Relaxed crystal structures

K4NaNb5O15 (Pm), relaxed in r2SCANh:
{"group": "Pm", "cell": {"a": 5.683, "b": 3.943, "c": 28.56, "beta": 90.66}, "sites": [["K", "1a", 0, 0, 0], ["K", "1a", 0.006, 0, 0.2011], ["K", "1a", 0.0137, 0, 0.4021], ["K", "1a", 0.4983, 0, 0.9001], ["K", "1a", 0.5088, 0, 0.7014], ["K", "1a", 0.502, 0, 0.1006], ["K", "1a", 0.5101, 0, 0.3016], ["K", "1a", 0.5172, 0, 0.5024], ["Na", "1a", 0.0396, 0, 0.5948], ["Na", "1a", 0.0303, 0, 0.7933], ["Nb", "1b", 0.5008, 0.5, 0.9971], ["Nb", "1b", 0.5063, 0.5, 0.1981], ["Nb", "1b", 0.5146, 0.5, 0.3991], ["Nb", "1b", 0.5107, 0.5, 0.798], ["Nb", "1b", 0.5201, 0.5, 0.5995], ["Nb", "1b", 1.0009, 0.5, 0.8963], ["Nb", "1b", 1.0116, 0.5, 0.6981], ["Nb", "1b", 1.0026, 0.5, 0.0976], ["Nb", "1b", 1.0106, 0.5, 0.2986], ["Nb", "1b", 1.0183, 0.5, 0.4998], ["O", "1a", 0.5064, 0, 0.606], ["O", "1a", 0.4954, 0, 0.8045], ["O", "1a", 0.4977, 0, 0.0048], ["O", "1a", 0.5054, 0, 0.2059], ["O", "1a", 0.5128, 0, 0.4069], ["O", "1a", 1.0014, 0, 0.1054], ["O", "1a", 1.0095, 0, 0.3064], ["O", "1a", 1.0143, 0, 0.5086], ["O", "1a", 1.0062, 0, 0.707], ["O", "1a", 0.9976, 0, 0.9042], ["O", "1b", 0.2452, 0.5, 0.6539], ["O", "1b", 0.236, 0.5, 0.8525], ["O", "1b", 0.2585, 0.5, 0.4563], ["O", "1b", 0.2447, 0.5, 0.0545], ["O", "1b", 0.2533, 0.5, 0.2555], ["O", "1b", 0.2569, 0.5, 0.155], ["O", "1b", 0.265, 0.5, 0.356], ["O", "1b", 0.2511, 0.5, 0.9535], ["O", "1b", 0.2653, 0.5, 0.5562], ["O", "1b", 0.2564, 0.5, 0.7542], ["O", "1b", 0.7415, 0.5, 0.8551], ["O", "1b", 0.7511, 0.5, 0.6567], ["O", "1b", 0.7522, 0.5, 0.0546], ["O", "1b", 0.7608, 0.5, 0.2555], ["O", "1b", 0.7664, 0.5, 0.4568], ["O", "1b", 0.7494, 0.5, 0.1551], ["O", "1b", 0.7575, 0.5, 0.3561], ["O", "1b", 0.7437, 0.5, 0.9545], ["O", "1b", 0.7666, 0.5, 0.5577], ["O", "1b", 0.7578, 0.5, 0.7566]]}

Rb4NaNb5O15 (Pm), relaxed in r2SCANh:
{"group": "Pm", "cell": {"a": 5.838, "b": 3.952, "c": 29.322, "beta": 93.68}, "sites": [["Rb", "1a", 0, 0, 0], ["Rb", "1a", 0.0111, 0, 0.2025], ["Rb", "1a", 0.0306, 0, 0.4042], ["Rb", "1a", 0.5045, 0, 0.9001], ["Rb", "1a", 0.5295, 0, 0.702], ["Rb", "1a", 0.5031, 0, 0.1017], ["Rb", "1a", 0.5208, 0, 0.3034], ["Rb", "1a", 0.5416, 0, 0.5042], ["Na", "1a", 0.0931, 0, 0.5938], ["Na", "1a", 0.0741, 0, 0.7903], ["Nb", "1b", 0.5048, 0.5, 0.9969], ["Nb", "1b", 0.5151, 0.5, 0.1984], ["Nb", "1b", 0.535, 0.5, 0.3999], ["Nb", "1b", 0.5377, 0.5, 0.7973], ["Nb", "1b", 0.5557, 0.5, 0.5997], ["Nb", "1b", 1.0159, 0.5, 0.8942], ["Nb", "1b", 1.0384, 0.5, 0.6972], ["Nb", "1b", 1.0077, 0.5, 0.0975], ["Nb", "1b", 1.0248, 0.5, 0.2991], ["Nb", "1b", 1.0453, 0.5, 0.501], ["O", "1a", 0.5261, 0, 0.6068], ["O", "1a", 0.5038, 0, 0.8041], ["O", "1a", 0.4911, 0, 0.0055], ["O", "1a", 0.5061, 0, 0.2072], ["O", "1a", 0.526, 0, 0.4086], ["O", "1a", 0.9977, 0, 0.1063], ["O", "1a", 1.0161, 0, 0.3079], ["O", "1a", 1.0344, 0, 0.511], ["O", "1a", 1.0235, 0, 0.7075], ["O", "1a", 1.0009, 0, 0.9032], ["O", "1b", 0.2449, 0.5, 0.6542], ["O", "1b", 0.2221, 0.5, 0.8514], ["O", "1b", 0.265, 0.5, 0.4596], ["O", "1b", 0.228, 0.5, 0.0567], ["O", "1b", 0.2463, 0.5, 0.2583], ["O", "1b", 0.2568, 0.5, 0.1561], ["O", "1b", 0.2765, 0.5, 0.3577], ["O", "1b", 0.2477, 0.5, 0.953], ["O", "1b", 0.2883, 0.5, 0.558], ["O", "1b", 0.2723, 0.5, 0.7541], ["O", "1b", 0.7401, 0.5, 0.8562], ["O", "1b", 0.764, 0.5, 0.6584], ["O", "1b", 0.7482, 0.5, 0.0554], ["O", "1b", 0.7664, 0.5, 0.257], ["O", "1b", 0.785, 0.5, 0.4587], ["O", "1b", 0.7366, 0.5, 0.1576], ["O", "1b", 0.7567, 0.5, 0.359], ["O", "1b", 0.7262, 0.5, 0.957], ["O", "1b", 0.7869, 0.5, 0.5613], ["O", "1b", 0.7708, 0.5, 0.7599]]}

Rb4NaNb5O15 (Pm), relaxed in HSEsol:
{"group": "Pm", "cell": {"a": 5.726, "b": 3.939, "c": 28.766, "beta": 91.12}, "sites": [["Rb", "1a", 0, 0, 0], ["Rb", "1a", 0.0062, 0, 0.202], ["Rb", "1a", 0.0168, 0, 0.4038], ["Rb", "1a", 0.501, 0, 0.9], ["Rb", "1a", 0.5144, 0, 0.702], ["Rb", "1a", 0.5018, 0, 0.1011], ["Rb", "1a", 0.5116, 0, 0.3029], ["Rb", "1a", 0.5219, 0, 0.5039], ["Na", "1a", 0.0501, 0, 0.595], ["Na", "1a", 0.0412, 0, 0.7922], ["Nb", "1b", 0.5018, 0.5, 0.9963], ["Nb", "1b", 0.5072, 0.5, 0.198], ["Nb", "1b", 0.5182, 0.5, 0.3997], ["Nb", "1b", 0.5168, 0.5, 0.7973], ["Nb", "1b", 0.5269, 0.5, 0.5999], ["Nb", "1b", 0.0057, 0.5, 0.8948], ["Nb", "1b", 0.0184, 0.5, 0.6978], ["Nb", "1b", 0.0031, 0.5, 0.0971], ["Nb", "1b", 0.0126, 0.5, 0.2988], ["Nb", "1b", 0.0234, 0.5, 0.5009], ["O", "1a", 0.5117, 0, 0.6066], ["O", "1a", 0.4992, 0, 0.8041], ["O", "1a", 0.4973, 0, 0.0044], ["O", "1a", 0.5052, 0, 0.2061], ["O", "1a", 0.5158, 0, 0.4078], ["O", "1a", 1.0005, 0, 0.1052], ["O", "1a", 0.0107, 0, 0.307], ["O", "1a", 0.0193, 0, 0.5104], ["O", "1a", 0.0119, 0, 0.7074], ["O", "1a", -0.0002, 0, 0.9029], ["O", "1b", 0.2471, 0.5, 0.6547], ["O", "1b", 0.2345, 0.5, 0.8519], ["O", "1b", 0.2587, 0.5, 0.4583], ["O", "1b", 0.2394, 0.5, 0.0549], ["O", "1b", 0.2495, 0.5, 0.2566], ["O", "1b", 0.259, 0.5, 0.1554], ["O", "1b", 0.2698, 0.5, 0.3572], ["O", "1b", 0.2529, 0.5, 0.9532], ["O", "1b", 0.2694, 0.5, 0.5581], ["O", "1b", 0.2595, 0.5, 0.755], ["O", "1b", 0.7485, 0.5, 0.854], ["O", "1b", 0.7618, 0.5, 0.6566], ["O", "1b", 0.7543, 0.5, 0.0546], ["O", "1b", 0.7644, 0.5, 0.2564], ["O", "1b", 0.7739, 0.5, 0.4582], ["O", "1b", 0.7441, 0.5, 0.1558], ["O", "1b", 0.7551, 0.5, 0.3575], ["O", "1b", 0.7378, 0.5, 0.9545], ["O", "1b", 0.7693, 0.5, 0.5592], ["O", "1b", 0.7593, 0.5, 0.757]]}

Rb4NaTa5O15 (Pm), relaxed in r2SCANh:
{"group": "Pm", "cell": {"a": 5.708, "b": 3.993, "c": 28.443, "beta": 90.49}, "sites": [["Rb", "1a", 0, 0, 0], ["Rb", "1a", -0.001, 0, 0.202], ["Rb", "1a", -0.0015, 0, 0.4039], ["Rb", "1a", 0.5, 0, 0.9002], ["Rb", "1a", 0.5004, 0, 0.702], ["Rb", "1a", 0.4994, 0, 0.1011], ["Rb", "1a", 0.4986, 0, 0.3028], ["Rb", "1a", 0.4989, 0, 0.5037], ["Na", "1a", 0.0335, 0, 0.6012], ["Na", "1a", 0.0348, 0, 0.7991], ["Ta", "1b", 0.5113, 0.5, 0.9997], ["Ta", "1b", 0.5107, 0.5, 0.2014], ["Ta", "1b", 0.5096, 0.5, 0.4031], ["Ta", "1b", 0.5133, 0.5, 0.8003], ["Ta", "1b", 0.5119, 0.5, 0.6028], ["Ta", "1b", 1.011, 0.5, 0.8983], ["Ta", "1b", 1.0097, 0.5, 0.7014], ["Ta", "1b", 1.0111, 0.5, 0.1005], ["Ta", "1b", 1.0101, 0.5, 0.3023], ["Ta", "1b", 1.0088, 0.5, 0.5043], ["O", "1a", 0.4844, 0, 0.6034], ["O", "1a", 0.4853, 0, 0.8011], ["O", "1a", 0.4898, 0, 0.0008], ["O", "1a", 0.4887, 0, 0.2024], ["O", "1a", 0.4886, 0, 0.4041], ["O", "1a", 0.9892, 0, 0.1015], ["O", "1a", 0.9884, 0, 0.3034], ["O", "1a", 0.9904, 0, 0.5067], ["O", "1a", 0.9931, 0, 0.7028], ["O", "1a", 0.9918, 0, 0.8984], ["O", "1b", 0.2345, 0.5, 0.6522], ["O", "1b", 0.2341, 0.5, 0.8495], ["O", "1b", 0.2368, 0.5, 0.4555], ["O", "1b", 0.2374, 0.5, 0.052], ["O", "1b", 0.2365, 0.5, 0.2538], ["O", "1b", 0.2385, 0.5, 0.1515], ["O", "1b", 0.238, 0.5, 0.3533], ["O", "1b", 0.24, 0.5, 0.9496], ["O", "1b", 0.2351, 0.5, 0.5552], ["O", "1b", 0.2375, 0.5, 0.7525], ["O", "1b", 0.7414, 0.5, 0.8504], ["O", "1b", 0.7427, 0.5, 0.6526], ["O", "1b", 0.7389, 0.5, 0.0507], ["O", "1b", 0.7382, 0.5, 0.2524], ["O", "1b", 0.7389, 0.5, 0.454], ["O", "1b", 0.737, 0.5, 0.1529], ["O", "1b", 0.7363, 0.5, 0.3546], ["O", "1b", 0.7389, 0.5, 0.9513], ["O", "1b", 0.7427, 0.5, 0.5552], ["O", "1b", 0.7458, 0.5, 0.753]]}

K4NaTa5O15 (Pmm2), relaxed in r2SCANh:
{"group": "Pmm2", "cell": {"a": 3.97, "b": 28.094, "c": 5.624}, "sites": [["K", "1a", 0, 0, 0], ["K", "1b", 0, 0.5, 0.4995], ["K", "2g", 0, 0.1004, 0.5], ["K", "2g", 0, 0.2008, 0.9999], ["K", "2g", 0, 0.3008, 0.4999], ["Na", "2g", 0, 0.4003, 0.9829], ["Ta", "1c", 0.5, 0, 0.4964], ["Ta", "1d", 0.5, 0.5, 0.9956], ["Ta", "2h", 0.5, 0.1004, 0.9963], ["Ta", "2h", 0.5, 0.2007, 0.4962], ["Ta", "2h", 0.5, 0.3013, 0.996], ["Ta", "2h", 0.5, 0.4006, 0.4945], ["O", "1a", 0, 0, 0.5045], ["O", "1b", 0, 0.5, 0.0045], ["O", "2g", 0, 0.1004, 0.0045], ["O", "2g", 0, 0.2008, 0.5047], ["O", "2g", 0, 0.3021, 0.0046], ["O", "2g", 0, 0.4006, 0.5087], ["O", "2h", 0.5, 0.0501, 0.2544], ["O", "2h", 0.5, 0.0503, 0.7544], ["O", "2h", 0.5, 0.1506, 0.2545], ["O", "2h", 0.5, 0.1505, 0.7545], ["O", "2h", 0.5, 0.2508, 0.2544], ["O", "2h", 0.5, 0.2511, 0.7545], ["O", "2h", 0.5, 0.351, 0.2542], ["O", "2h", 0.5, 0.3515, 0.7581], ["O", "2h", 0.5, 0.45, 0.2535], ["O", "2h", 0.5, 0.4498, 0.7575]]}

K4LiNb5O15 (Pm), relaxed in r2SCANh:
{"group": "Pm", "cell": {"a": 5.706, "b": 3.938, "c": 28.593, "beta": 91.66}, "sites": [["K", "1a", 0, 0, 0], ["K", "1a", 0.0127, 0, 0.2014], ["K", "1a", 0.0322, 0, 0.4023], ["K", "1a", 0.5029, 0, 0.9001], ["K", "1a", 0.5316, 0, 0.7005], ["K", "1a", 0.504, 0, 0.1009], ["K", "1a", 0.5225, 0, 0.3019], ["K", "1a", 0.5454, 0, 0.5016], ["Li", "1a", 0.1721, 0, 0.5768], ["Li", "1a", 0.1479, 0, 0.775], ["Nb", "1b", 0.5031, 0.5, 0.9975], ["Nb", "1b", 0.5138, 0.5, 0.1984], ["Nb", "1b", 0.534, 0.5, 0.3993], ["Nb", "1b", 0.5298, 0.5, 0.7991], ["Nb", "1b", 0.5497, 0.5, 0.6004], ["Nb", "1b", 1.0119, 0.5, 0.8963], ["Nb", "1b", 1.0346, 0.5, 0.6983], ["Nb", "1b", 1.0057, 0.5, 0.0979], ["Nb", "1b", 1.0238, 0.5, 0.2989], ["Nb", "1b", 1.042, 0.5, 0.5005], ["O", "1a", 0.5006, 0, 0.6036], ["O", "1a", 0.4771, 0, 0.8018], ["O", "1a", 0.4943, 0, 0.0054], ["O", "1a", 0.5111, 0, 0.2064], ["O", "1a", 0.529, 0, 0.4073], ["O", "1a", 1.0016, 0, 0.106], ["O", "1a", 1.021, 0, 0.3069], ["O", "1a", 1.0372, 0, 0.5105], ["O", "1a", 1.018, 0, 0.7087], ["O", "1a", 0.9942, 0, 0.9047], ["O", "1b", 0.2642, 0.5, 0.6565], ["O", "1b", 0.2412, 0.5, 0.8546], ["O", "1b", 0.2763, 0.5, 0.4574], ["O", "1b", 0.2411, 0.5, 0.0552], ["O", "1b", 0.2611, 0.5, 0.2561], ["O", "1b", 0.2595, 0.5, 0.1554], ["O", "1b", 0.2785, 0.5, 0.3565], ["O", "1b", 0.2451, 0.5, 0.9539], ["O", "1b", 0.2644, 0.5, 0.5583], ["O", "1b", 0.2432, 0.5, 0.7561], ["O", "1b", 0.7368, 0.5, 0.8546], ["O", "1b", 0.7608, 0.5, 0.6556], ["O", "1b", 0.7499, 0.5, 0.0549], ["O", "1b", 0.7698, 0.5, 0.2559], ["O", "1b", 0.7866, 0.5, 0.4566], ["O", "1b", 0.7507, 0.5, 0.1556], ["O", "1b", 0.7697, 0.5, 0.3564], ["O", "1b", 0.7364, 0.5, 0.9551], ["O", "1b", 0.7658, 0.5, 0.5553], ["O", "1b", 0.7456, 0.5, 0.7545]]}
